Relaxed point defects in Cs2Sn2S3 (I213)

Each is one defect in a periodic cell, named by the atoms that it adds and removes. Nearby atoms may have rearranged, and its site needn't be the most stable one. Unless it was free, the lattice is the bulk crystal's, which may come from another functional.

P in place of one S atom (Cs16PS23Sn16, charge +1), loosely relaxed in r2SCAN+rVV10:
56
Lattice="-10.3271 -10.3271 0 -10.3271 0 -10.3271 0 -10.3271 -10.3271" pbc="T T T"
Cs -18.312 -18.206 -18.164
S -10.674 -10.286 -18.025
Cs -12.72 -13.072 -17.922
S -15.447 -12.875 -15.826
S -12.946 -15.762 -15.476
Sn -10.437 -15.477 -15.518
Sn -10.272 -10.468 -15.521
Sn -15.502 -10.362 -15.454
Sn -15.458 -15.371 -15.365
S -7.785 -9.971 -15.382
S -10.216 -12.992 -15.158
Cs -18.085 -12.648 -13.289
Cs -13.053 -12.985 -13.131
Cs -7.468 -12.799 -13.062
S -4.746 -10.256 -13.056
S -15.93 -15.391 -12.873
S -15.202 -10.276 -12.936
Cs -12.954 -17.881 -12.793
Cs -12.997 -7.653 -12.668
Cs -7.56 -7.944 -12.594
Sn -9.894 -10.794 -10.655
S -10.289 -18.005 -10.609
S -12.874 -15.104 -10.455
S -18.19 -10.694 -10.45
Sn -4.965 -10.298 -10.534
Sn -15.361 -15.589 -10.41
Sn -15.684 -10.285 -10.447
Sn -15.469 -5.294 -10.407
Sn -10.38 -15.489 -10.297
Sn -10.336 -20.517 -10.22
S -12.902 -5.031 -10.195
S -7.445 -10.718 -10.149
S -4.978 -7.802 -10.091
S -15.639 -7.768 -10.007
Sn -10.547 -5.79 -10.03
S -10.481 -8.519 -9.59
P -10.86 -10.24 -8.306
S -10.025 -15.396 -7.775
Cs -7.536 -7.775 -7.847
Cs -2.362 -7.483 -7.843
Cs -12.981 -13.035 -7.734
S -9.948 -5.164 -7.738
Cs -13.258 -7.743 -7.595
Cs -7.929 -2.373 -7.637
Cs -7.829 -12.772 -7.525
Sn -10.184 -10.039 -5.696
S -5.252 -2.644 -5.509
Sn -10.368 -15.004 -5.312
S -7.68 -9.944 -5.251
Sn -5.289 -0.12 -5.184
S -10.669 -12.44 -5.134
Sn -4.981 -5.126 -5.095
S -2.446 -5.406 -5.038
Cs -2.725 -2.737 -2.659
S -5.405 -5.225 -2.595
Cs -7.648 -7.873 -2.488
